Relaxed structures from a DFT study of these cases:
- W on Ga's site near the interface of amorphous Al2O3 on amorphous InGa3Zn2O8
- W on Ga's site with added H near the interface of amorphous Al2O3 on amorphous InGa3Zn2O8

They can include metastable forms and reference structures, such as a clean host or a free molecule. Learned potentials proposed many of the starting structures, and made any amorphous part.

A periodic cell (Al52Ga29HIn10O158WZn20, charge +2), relaxed in r2SCAN:
271
Lattice="11 0 0 0 11 0 0 0 25.3497" pbc="T T T"
O 7.875 9.393 0.2
Ga 8.354 3.912 0.255
O 0.299 9.931 0.281
In 2.534 3.912 0.43
Zn 7.55 0.33 0.634
Zn 3.636 0.688 0.673
O 5.609 7.205 0.675
Ga 5.553 5.24 0.932
Ga 9.599 9.118 0.907
Ga 3.457 7.351 0.969
O 8.983 5.481 1.096
O 5.826 3.212 1.183
O 3.698 5.479 1.151
In 0.013 6.214 1.229
O 1.54 7.753 1.191
O 9.042 2.828 1.588
O 3.01 2.29 1.657
Zn 10.98 2.878 1.708
O 3.305 10.11 1.706
O 0.4 0.997 1.801
Zn 1.449 9.747 1.903
O 9.019 10.579 2.099
O 6.304 0.368 2.151
O 0.826 4.487 2.306
O 9.894 7.812 2.299
Ga 6.082 2.11 2.593
Zn 8.33 6.406 2.712
O 3.964 7.81 2.743
O 6.036 5.508 2.762
O 7.297 8.008 3.014
Ga 10.286 0.391 3.188
Zn 8.772 3.666 3.259
Ga 5.667 7.294 3.273
Ga 2.837 1.978 3.428
Ga 3.878 9.864 3.411
In 7.331 10.023 3.413
O 0.406 9.85 3.618
O 4.66 2.529 3.818
O 7.322 2.502 3.899
Zn 4.795 4.561 3.853
O 0.936 6.709 3.883
Ga 10.722 8.095 3.928
Ga 1.282 4.803 4.065
O 2.896 0.325 4.151
Zn 2.791 7.121 4.2
O 10.02 1.917 4.291
O 8.772 5.255 4.254
O 5.46 9.705 4.314
O 1.797 2.957 4.542
O 3.145 5.227 4.693
O 8.748 10.703 4.848
O 2.997 8.859 4.984
O 5.3 7.165 5.121
Zn 1.652 10.269 5.144
Ga 8.305 1.537 5.184
Ga 5.463 2.392 5.521
O 5.864 4.206 5.6
O 10.068 8.044 5.615
O 0.547 4.7 5.82
O 6.611 1.015 5.888
Zn 10.64 2.965 5.888
Ga 4.683 8.775 5.856
In 7.782 4.962 6.094
Zn 4.759 5.825 6.345
O 8.677 2.889 6.513
In 2.48 3.807 6.466
Zn 10.736 6.352 6.482
O 4.042 2.363 6.722
In 9.196 9.615 6.651
O 0.69 10.21 6.78
O 4.592 10.315 6.931
O 7.17 9.154 7.171
O 9.123 5.838 7.342
Ga 6.363 10.798 7.285
O 0.978 2.478 7.391
O 6.299 5.889 7.595
O 1.212 7.042 7.571
Zn 1.53 0.643 7.69
O 4.213 7.875 7.661
O 3.661 5.024 7.775
O 8.984 0.33 7.913
Ga 0.815 8.739 7.964
Ga 4.498 1.771 8.412
O 6.2 1.15 8.525
Zn 2.829 6.657 8.54
Ga 3.842 9.607 8.519
In 8.051 2.219 8.566
In 6.302 7.741 8.582
O 10.06 8.965 8.616
O 3.177 0.574 8.781
Ga 5.44 4.702 8.851
Zn 9.012 5.168 9.082
Ga 0.415 2.703 9.162
O 2.103 9.271 9.155
O 7.192 4.07 9.29
O 9.766 3.353 9.465
O 5.382 9.425 9.534
O 0.411 0.836 9.621
O 4.526 3.161 9.627
Ga 9.706 10.903 9.621
O 1.652 3.897 9.868
O 7.788 7.274 9.999
O 5.22 6.047 10.138
Ga 9.487 7.95 10.124
O 10.27 6.309 10.214
Zn 2.101 10.994 10.333
O 8.49 1.104 10.396
O 2.446 6.807 10.723
Ga 3.134 3.25 10.796
Zn 7.159 5.661 11.006
O 9.904 9.562 11.045
In 0.771 5.334 11.153
Zn 5.405 9.536 11.396
O 2.502 1.673 11.529
O 3.259 9.851 11.475
In 9.125 2.608 11.604
Ga 4.141 6.239 11.638
Ga 2.343 8.336 11.898
O 10.986 3.42 12.123
O 8.175 4.446 12.083
O 3.482 4.532 12.086
O 5.343 0.697 12.533
O 6.008 6.653 12.468
O 10.345 0.863 12.723
Ga 1.014 1.678 12.708
Zn 3.522 0.308 12.805
Ga 10.46 9.936 12.775
O 8.248 8.168 12.944
O 0.759 8.469 12.926
O 3.591 7.478 13.006
O 0.605 5.688 13.199
W 6.577 8.153 13.314
H 6.032 10.665 13.373
O 1.749 0.046 13.529
Ga 6.225 1.92 13.54
O 8.095 2.083 13.64
O 6.031 3.723 13.655
Zn 4.138 4.149 13.827
Al 7.845 4.218 13.798
Al 0.169 4.113 13.892
O 1.421 2.826 14.022
O 6.495 10.089 14.081
Al 0.671 7.135 14.157
O 9.69 10.113 14.439
O 9.51 4.121 14.573
Ga 9.38 0.997 14.682
O 7.465 5.707 14.786
Al 3.681 7.545 14.875
O 4.208 5.76 15.03
O 5.759 7.708 15.031
O 3.381 9.368 15.102
O 2.036 6.835 15.188
O 10.292 7.346 15.192
Al 1.991 10.513 15.198
O 5.58 1.486 15.296
O 3.309 3.493 15.545
Al 5.861 5.855 15.688
Al 8.782 6.544 15.721
Al 6.455 10.99 15.665
O 10.552 1.99 15.817
Al 1.509 2.557 15.807
O 0.808 4.354 15.771
Al 2.502 5.187 15.837
Al 9.959 9.04 15.876
O 2.336 1.012 16.031
O 8.115 0.391 16.052
O 8.309 8.274 16.118
O 0.66 9.684 16.059
Al 4.786 2.796 16.286
Al 9.839 3.636 16.374
O 5.845 4.209 16.528
O 5.732 9.767 16.635
Al 4.056 9.361 16.801
O 9.022 5.249 16.92
O 4 7.631 16.929
Al 6.708 8.287 16.869
O 8.155 2.922 16.954
O 6.705 6.473 17.195
Al 7.382 4.46 17.39
Al 8.042 1.297 17.6
O 2.605 5.33 17.576
O 2.884 10.243 17.623
O 4.332 2.021 17.745
O 1.601 2.639 17.745
Al 1.139 9.667 17.815
Al 2.723 1.07 17.948
Al 2.885 6.988 18.148
O 10.399 3.542 18.179
O 1.461 8 18.247
O 10.278 9.181 18.195
O 6.577 0.66 18.317
Al 1.278 4.386 18.395
O 9.47 0.921 18.532
O 0.971 0.294 18.579
Al 0.011 1.887 18.573
O 0.214 5.79 18.592
O 6.989 8.566 18.575
Al 9.57 5.112 18.972
Al 7.345 6.848 19.021
Al 10.827 7.494 19.008
O 7.603 4.827 19.096
O 9.087 6.897 19.116
Al 5.206 1.569 19.257
Al 9.564 10.347 19.391
O 4.713 9.356 19.542
Al 6.437 9.996 19.592
O 3.407 0.959 19.701
O 3.548 6.797 19.745
O 1.989 4.288 20.085
O 6.032 6.442 20.133
O 6.091 2.884 20.174
O 0.576 1.972 20.262
O 8.081 10.285 20.266
Al 1.109 0.217 20.489
O 5.716 0.444 20.618
Al 6.217 4.678 20.561
Al 4.954 7.853 20.567
O 2.165 9.76 20.585
O 9.911 4.739 20.678
O 0.26 7.515 20.727
Al 3.849 10.478 20.672
Al 3.049 5.529 20.845
O 10.561 10.393 20.801
Al 1.435 3.065 21.273
O 6.374 8.78 21.323
O 4.465 4.604 21.383
Al 6.701 1.726 21.557
Al 0.158 5.843 21.584
Al 1.804 8.199 21.551
O 3.701 8.242 21.85
O 8.379 2.397 21.941
O 1.916 6.298 21.948
Al 7.73 9.688 21.909
O 7.292 4.909 22.028
Al 8.964 4.244 22.107
O 1.117 0.477 22.28
O 2.8 2.484 22.279
O 0.541 4.03 22.408
O 3.985 10.938 22.489
Al 10.73 10.257 22.614
Al 4.244 3.417 22.679
O 9.197 9.112 22.732
O 7.114 0.174 22.78
O 9.864 6.001 22.822
O 5.731 2.489 22.856
O 0.917 8.893 23.046
Al 2.588 0.858 23.064
Al 6.668 5.798 23.432
O 5.096 6.418 23.355
Al 9.343 7.505 23.541
Al 4.288 7.925 23.459
Al 5.46 10.831 23.504
Al 8.774 1.744 23.555
O 10.085 0.58 23.913
O 9.36 3.614 23.916
O 7.659 7.163 23.988
Al 0.127 3.994 24.082
O 5.502 9.144 24.054
O 4.136 3.523 24.438
O 2.972 8.04 24.617
O 2.182 0.571 24.715
Al 5.778 2.605 24.759
O 6.733 4.628 24.814
Al 1.148 8.434 24.785
O 5.206 0.87 24.904
O 7.599 1.977 24.873
O 0.993 5.206 24.989
O 10.362 7.737 24.976
Al 6.665 8.224 25.042
O 0.619 2.635 25.105
Al 0.487 0.784 25.267

A periodic cell (Al52Ga29HIn10O158WZn20, charge +2), relaxed in r2SCAN:
271
Lattice="11 0 0 0 11 0 0 0 25.3497" pbc="T T T"
O 7.879 9.371 0.2
Ga 8.351 3.922 0.259
O 0.311 9.912 0.287
In 2.547 3.883 0.413
Zn 7.575 0.315 0.648
O 5.587 7.166 0.622
Zn 3.648 0.663 0.691
Ga 5.555 5.213 0.937
Ga 9.604 9.101 0.916
Ga 3.465 7.321 0.987
O 8.982 5.485 1.094
O 5.845 3.196 1.167
O 3.699 5.446 1.156
O 1.549 7.734 1.209
In 0.024 6.197 1.258
O 9.043 2.827 1.573
O 3.031 2.276 1.66
Zn 10.983 2.861 1.712
O 3.324 10.08 1.713
O 0.411 0.983 1.794
Zn 1.466 9.723 1.911
O 6.305 0.362 2.148
O 9.025 10.57 2.093
O 0.817 4.469 2.32
O 9.898 7.805 2.313
Ga 6.091 2.108 2.593
Zn 8.331 6.407 2.719
O 6.044 5.508 2.761
O 3.979 7.786 2.753
O 7.286 8.011 2.981
Ga 10.299 0.374 3.184
Zn 8.784 3.671 3.252
Ga 5.675 7.286 3.311
Ga 2.86 1.985 3.437
Ga 3.896 9.85 3.423
In 7.334 10.02 3.419
O 0.421 9.841 3.617
O 4.681 2.543 3.826
O 7.341 2.502 3.884
Zn 4.814 4.574 3.879
O 0.952 6.705 3.87
Ga 10.737 8.087 3.938
O 2.922 0.324 4.142
Ga 1.297 4.798 4.069
Zn 2.803 7.115 4.229
O 10.041 1.91 4.266
O 8.779 5.258 4.252
O 5.475 9.688 4.333
O 1.811 2.952 4.551
O 3.154 5.222 4.695
O 8.762 10.696 4.84
O 3.014 8.859 4.992
O 5.305 7.162 5.148
Zn 1.674 10.281 5.138
Ga 8.328 1.536 5.167
Ga 5.484 2.408 5.532
O 5.901 4.221 5.617
O 10.082 8.043 5.622
O 0.566 4.707 5.821
O 6.627 1.021 5.87
Zn 10.685 2.951 5.865
Ga 4.686 8.773 5.895
In 7.82 4.968 6.118
Zn 4.818 5.832 6.399
O 8.716 2.887 6.48
In 2.507 3.838 6.482
Zn 10.768 6.356 6.506
O 4.062 2.381 6.728
In 9.195 9.605 6.658
O 0.726 10.234 6.772
O 4.59 10.329 6.948
O 7.167 9.168 7.195
Ga 6.363 10.812 7.268
O 1.01 2.492 7.376
O 9.161 5.838 7.359
O 1.264 7.063 7.544
O 6.342 5.938 7.644
Zn 1.578 0.662 7.679
O 4.25 7.907 7.702
O 3.696 5.044 7.795
O 9.023 0.333 7.891
Ga 0.851 8.758 7.942
Ga 4.526 1.804 8.425
O 6.217 1.157 8.509
In 8.082 2.211 8.517
Zn 2.861 6.676 8.555
O 10.093 8.962 8.589
Ga 3.873 9.642 8.571
In 6.306 7.79 8.664
O 3.202 0.609 8.804
Ga 5.518 4.727 8.906
Ga 0.439 2.725 9.142
Zn 8.991 5.181 9.107
O 7.246 4.038 9.219
O 2.119 9.291 9.154
O 9.788 3.364 9.444
O 0.424 0.867 9.597
O 4.567 3.188 9.643
O 5.369 9.453 9.642
Ga 9.733 10.932 9.612
O 1.694 3.896 9.847
O 7.847 7.351 10.026
Ga 9.562 7.994 10.13
O 5.31 6.076 10.197
O 10.284 6.321 10.227
Zn 2.079 0.02 10.326
O 8.483 1.111 10.36
O 2.502 6.801 10.674
Ga 3.169 3.248 10.805
O 10.029 9.613 11.02
In 0.825 5.348 11.105
Zn 7.239 5.863 11.139
O 2.446 1.702 11.532
In 9.075 2.655 11.542
O 3.189 9.902 11.495
Zn 5.4 9.889 11.502
Ga 4.199 6.244 11.676
Ga 2.363 8.33 11.828
O 10.95 3.471 12.075
O 8.098 4.448 12.102
O 3.483 4.547 12.084
O 5.15 0.813 12.402
Ga 0.937 1.775 12.637
O 6.028 6.682 12.596
O 10.285 0.962 12.654
Ga 10.651 10.055 12.735
Zn 3.392 0.325 12.853
O 8.135 8.355 12.912
O 0.789 8.451 12.864
O 3.568 7.481 12.982
O 0.656 5.679 13.151
H 6.309 6.115 13.338
O 1.552 0.01 13.516
W 6.567 8.657 13.527
Ga 6.158 1.738 13.572
O 8.035 2.087 13.652
O 5.974 3.6 13.675
Al 0.134 4.139 13.837
Zn 4.113 4.077 13.82
Al 7.778 4.074 13.811
O 1.383 2.849 13.999
Al 0.671 7.134 14.079
O 9.709 10.161 14.32
O 6.625 10.254 14.297
O 9.485 4.169 14.524
Ga 9.346 1.02 14.64
O 7.359 5.64 14.762
Al 3.636 7.526 14.83
O 4.162 5.744 15.004
O 10.216 7.348 15.004
O 5.715 7.718 15.031
O 3.298 9.353 15.072
O 1.987 6.834 15.177
Al 1.881 10.481 15.197
O 5.484 1.508 15.336
O 3.237 3.494 15.546
Al 8.745 6.523 15.607
Al 5.778 5.86 15.729
Al 9.89 9.031 15.669
O 10.534 2.016 15.785
Al 1.448 2.541 15.783
O 0.742 4.362 15.768
Al 2.448 5.184 15.821
O 2.257 0.982 16.005
Al 6.422 0.231 16.118
O 8.203 0.412 16.073
O 8.297 8.257 16.09
O 0.554 9.643 16.08
Al 4.721 2.829 16.304
Al 9.887 3.72 16.323
O 5.791 4.224 16.576
O 5.673 9.764 16.683
O 8.207 3.02 16.819
Al 3.994 9.34 16.755
O 9.037 5.322 16.872
O 3.965 7.609 16.916
Al 6.684 8.295 16.853
O 6.687 6.472 17.183
Al 7.391 4.508 17.327
Al 8.176 1.439 17.532
O 2.567 5.318 17.563
O 2.824 10.209 17.606
O 4.207 2.052 17.747
O 1.548 2.626 17.737
Al 1.064 9.633 17.846
Al 2.664 1.042 17.942
O 6.528 0.967 17.89
O 10.369 3.555 18.177
Al 2.861 6.969 18.15
O 1.439 7.969 18.261
Al 1.259 4.377 18.403
O 10.301 9.177 18.375
O 0.938 0.291 18.592
O 9.438 0.967 18.621
Al 0.001 1.904 18.597
O 6.962 8.526 18.572
O 0.206 5.78 18.654
Al 9.557 5.101 18.994
Al 7.33 6.807 19.003
O 7.606 4.8 19.053
Al 10.798 7.492 19.06
Al 5.213 1.558 19.158
O 9.063 6.872 19.159
Al 9.543 10.363 19.449
O 4.672 9.239 19.609
O 3.415 0.886 19.683
O 3.519 6.737 19.754
Al 6.402 9.74 19.782
O 6.088 2.848 20.142
O 1.982 4.237 20.082
O 6.017 6.393 20.118
O 0.565 1.96 20.283
O 8.064 10.169 20.285
O 5.845 0.4 20.407
Al 1.068 0.205 20.509
Al 6.208 4.633 20.54
Al 4.888 7.733 20.623
O 2.086 9.711 20.574
Al 3.761 10.393 20.632
O 9.894 4.703 20.696
Al 3.023 5.469 20.848
O 0.22 7.489 20.784
O 10.502 10.455 20.881
Al 1.437 3.035 21.292
O 4.459 4.563 21.363
O 6.372 8.7 21.357
Al 6.714 1.67 21.504
Al 0.14 5.804 21.599
Al 1.764 8.158 21.579
O 8.382 2.358 21.941
O 3.651 8.221 21.877
O 7.282 4.873 22.013
O 1.901 6.253 21.95
Al 7.751 9.625 21.957
Al 8.947 4.204 22.111
O 1.147 0.45 22.296
O 2.811 2.457 22.279
O 0.545 4.003 22.42
O 4.019 10.923 22.414
O 7.074 0.119 22.727
Al 4.263 3.377 22.659
Al 10.738 10.25 22.66
O 5.736 2.429 22.817
O 9.211 9.08 22.781
O 9.859 5.956 22.855
Al 2.625 0.83 23.058
O 0.918 8.874 23.073
O 5.103 6.414 23.258
Al 6.666 5.782 23.411
Al 4.277 7.9 23.475
Al 5.453 10.806 23.489
Al 8.803 1.749 23.568
Al 9.352 7.465 23.571
O 10.099 0.57 23.929
O 9.362 3.583 23.922
O 7.652 7.147 23.98
Al 0.13 3.986 24.092
O 5.494 9.123 24.051
O 4.162 3.508 24.417
O 2.97 8.002 24.633
O 2.21 0.546 24.71
Al 5.788 2.571 24.739
O 6.738 4.615 24.794
Al 1.153 8.408 24.808
O 5.184 0.85 24.878
O 7.595 1.932 24.856
O 0.997 5.193 25.003
O 10.37 7.711 25
Al 6.664 8.208 25.043
O 0.641 2.621 25.102
Al 0.515 0.768 25.273

A periodic cell (Al52Ga29HIn10O158WZn20, charge +2), relaxed in r2SCAN:
271
Lattice="11 0 0 0 11 0 0 0 25.3497" pbc="T T T"
O 7.88 9.376 0.197
Ga 8.358 3.915 0.257
O 0.313 9.911 0.279
In 2.555 3.883 0.413
Zn 7.569 0.32 0.647
O 5.594 7.17 0.628
Zn 3.653 0.656 0.684
Ga 5.561 5.218 0.946
Ga 9.607 9.102 0.907
Ga 3.468 7.324 0.994
O 8.987 5.476 1.098
O 5.845 3.198 1.172
O 3.704 5.447 1.156
O 1.55 7.735 1.207
In 0.027 6.195 1.252
O 9.053 2.817 1.569
O 3.034 2.27 1.654
Zn 10.992 2.859 1.698
O 3.328 10.07 1.706
O 0.415 0.98 1.785
Zn 1.467 9.725 1.904
O 9.021 10.569 2.09
O 6.301 0.366 2.152
O 0.824 4.465 2.313
O 9.892 7.803 2.297
Ga 6.082 2.111 2.602
Zn 8.331 6.4 2.72
O 6.034 5.507 2.777
O 3.976 7.778 2.766
O 7.285 7.999 3.001
Ga 10.297 0.379 3.171
Zn 8.793 3.655 3.249
Ga 5.671 7.283 3.339
Ga 2.853 1.985 3.432
Ga 3.893 9.84 3.42
In 7.326 10.013 3.41
O 0.415 9.842 3.606
O 4.67 2.546 3.832
O 7.334 2.508 3.888
Zn 4.794 4.577 3.886
O 0.942 6.699 3.857
Ga 10.731 8.086 3.921
O 2.926 0.322 4.13
Ga 1.284 4.792 4.068
O 8.774 5.243 4.25
Zn 2.787 7.114 4.241
O 10.025 1.901 4.266
O 5.469 9.673 4.335
O 1.802 2.947 4.548
O 3.137 5.22 4.711
O 8.733 10.695 4.842
O 3.004 8.86 4.996
Zn 1.67 10.293 5.125
Ga 8.304 1.53 5.169
O 5.293 7.153 5.176
Ga 5.45 2.406 5.548
O 5.875 4.219 5.63
O 10.041 8.026 5.586
O 0.534 4.696 5.812
O 6.6 1.025 5.878
Zn 10.665 2.936 5.865
Ga 4.674 8.773 5.906
In 7.799 4.939 6.103
Zn 4.792 5.821 6.427
O 8.696 2.868 6.491
In 2.474 3.837 6.492
Zn 10.716 6.346 6.486
In 9.152 9.582 6.632
O 4.033 2.383 6.745
O 0.699 10.25 6.74
O 4.566 10.321 6.963
O 7.122 9.155 7.173
Ga 6.34 10.812 7.274
O 0.984 2.484 7.377
O 9.111 5.828 7.354
O 1.249 7.066 7.461
Zn 1.557 0.651 7.685
O 6.29 5.916 7.699
O 4.223 7.902 7.725
O 3.651 5.043 7.819
O 8.955 0.298 7.902
Ga 0.838 8.758 7.881
Ga 4.49 1.8 8.444
O 6.181 1.149 8.523
In 8.044 2.193 8.538
Zn 2.797 6.681 8.525
O 10.07 8.892 8.489
Ga 3.849 9.641 8.594
In 6.28 7.791 8.653
O 3.175 0.596 8.816
Ga 5.476 4.714 8.959
Ga 0.399 2.706 9.142
Zn 8.924 5.137 9.096
O 2.079 9.282 9.125
O 7.199 4.009 9.248
O 9.746 3.333 9.451
O 0.387 0.843 9.568
Ga 9.696 10.927 9.603
O 4.508 3.18 9.668
O 5.359 9.442 9.656
O 1.638 3.894 9.846
O 7.804 7.328 10.007
Ga 9.526 7.943 10.011
O 10.234 6.275 10.177
Zn 2.033 -0.001 10.337
O 5.288 6.023 10.315
O 8.453 1.086 10.386
O 2.382 6.814 10.674
Ga 3.091 3.223 10.816
O 9.989 9.552 10.91
In 0.722 5.3 11.124
Zn 7.216 5.853 11.173
O 2.4 1.671 11.52
O 3.188 9.886 11.47
Zn 5.453 9.91 11.502
In 9.064 2.608 11.582
Ga 3.998 6.225 11.595
Ga 2.281 8.374 11.86
O 10.928 3.4 12.1
O 8.126 4.448 12.115
O 3.393 4.526 12.101
O 5.231 0.82 12.364
O 10.263 0.805 12.696
Ga 0.937 1.607 12.723
O 6.312 6.886 12.671
Ga 10.191 9.832 12.748
Zn 3.481 0.352 12.812
O 8.347 8.741 12.846
O 3.579 7.478 12.926
O 0.691 8.459 12.883
O 0.587 5.67 13.166
H 6.595 6.317 13.421
W 6.732 8.732 13.524
O 1.755 0.06 13.559
Ga 6.194 1.735 13.589
O 8.069 2.07 13.668
O 6.015 3.601 13.673
Al 0.132 4.095 13.839
Zn 4.178 4.124 13.797
Al 7.81 4.079 13.827
O 1.347 2.794 14.017
Al 0.652 7.132 14.104
O 6.613 10.303 14.34
O 9.778 10.152 14.528
O 9.5 4.125 14.556
Ga 9.38 1 14.707
O 7.424 5.66 14.779
Al 3.679 7.538 14.781
O 4.231 5.784 14.966
O 5.833 7.781 15.045
O 2.033 6.829 15.126
O 10.272 7.352 15.133
O 3.377 9.34 15.076
Al 1.982 10.498 15.2
O 5.485 1.537 15.344
O 3.259 3.529 15.512
Al 5.828 5.902 15.719
Al 8.774 6.554 15.689
Al 1.47 2.54 15.798
O 0.767 4.359 15.774
Al 2.466 5.194 15.806
O 10.557 2.002 15.857
Al 9.996 9.034 15.91
O 8.185 0.454 16.106
O 2.31 0.999 16.052
O 8.339 8.277 16.147
O 0.71 9.624 16.096
Al 6.416 0.269 16.151
Al 4.731 2.869 16.3
Al 9.904 3.714 16.346
O 5.81 4.258 16.561
O 5.707 9.791 16.722
Al 6.711 8.315 16.849
Al 4.046 9.325 16.76
O 8.216 3.039 16.852
O 9.067 5.317 16.911
O 4.018 7.596 16.927
O 6.736 6.479 17.188
Al 7.397 4.527 17.342
Al 8.179 1.463 17.565
O 2.59 5.329 17.551
O 2.914 10.224 17.632
O 1.577 2.638 17.748
O 4.233 2.112 17.76
Al 1.174 9.648 17.84
O 6.531 0.995 17.922
Al 2.711 1.067 17.94
O 10.395 3.557 18.191
Al 2.902 6.968 18.153
O 10.295 9.179 18.211
O 1.481 7.982 18.285
Al 1.28 4.382 18.393
O 0.974 0.284 18.585
O 9.465 0.962 18.614
Al 0.028 1.901 18.581
O 0.228 5.79 18.628
O 6.976 8.53 18.579
Al 9.576 5.112 18.977
Al 7.352 6.82 19.012
Al 10.831 7.49 19.032
O 7.619 4.819 19.069
O 9.091 6.895 19.149
Al 5.228 1.585 19.169
Al 9.564 10.341 19.395
O 4.693 9.245 19.619
O 3.445 0.914 19.683
O 3.545 6.736 19.76
Al 6.42 9.751 19.777
O 1.991 4.247 20.08
O 6.039 6.407 20.132
O 6.109 2.862 20.155
O 0.58 1.951 20.274
O 8.092 10.177 20.264
O 5.855 0.408 20.417
Al 1.089 0.2 20.493
Al 6.228 4.646 20.55
Al 4.908 7.743 20.631
O 2.128 9.723 20.57
Al 3.798 10.42 20.626
O 9.909 4.722 20.683
O 0.244 7.504 20.757
O 10.541 10.395 20.824
Al 3.037 5.472 20.852
Al 1.441 3.039 21.281
O 4.471 4.565 21.37
O 6.395 8.716 21.359
Al 6.729 1.681 21.509
Al 0.15 5.819 21.585
Al 1.79 8.165 21.569
O 8.398 2.365 21.938
O 1.907 6.257 21.945
O 3.667 8.213 21.883
Al 7.773 9.641 21.943
O 7.301 4.877 22.022
Al 8.97 4.214 22.105
O 1.144 0.443 22.281
O 2.811 2.457 22.274
O 0.541 4.001 22.41
O 4.031 10.931 22.415
Al 10.749 10.238 22.631
O 7.095 0.128 22.727
Al 4.268 3.373 22.658
O 5.745 2.43 22.821
O 9.87 5.966 22.84
O 9.226 9.082 22.766
Al 2.623 0.826 23.047
O 0.931 8.871 23.062
O 5.117 6.414 23.27
Al 6.679 5.78 23.42
Al 4.286 7.897 23.482
Al 5.467 10.81 23.488
Al 8.811 1.75 23.563
Al 9.359 7.469 23.563
O 10.106 0.566 23.912
O 9.371 3.589 23.921
O 7.664 7.148 23.984
Al 0.14 3.982 24.085
O 5.501 9.127 24.051
O 4.164 3.503 24.416
O 2.977 8.002 24.636
O 2.214 0.539 24.7
Al 5.794 2.575 24.743
O 6.742 4.614 24.803
Al 1.159 8.406 24.8
O 5.2 0.848 24.883
O 7.604 1.939 24.855
O 1.003 5.189 24.999
O 10.377 7.711 24.99
Al 6.669 8.208 25.041
O 0.649 2.615 25.093
Al 0.518 0.763 25.26
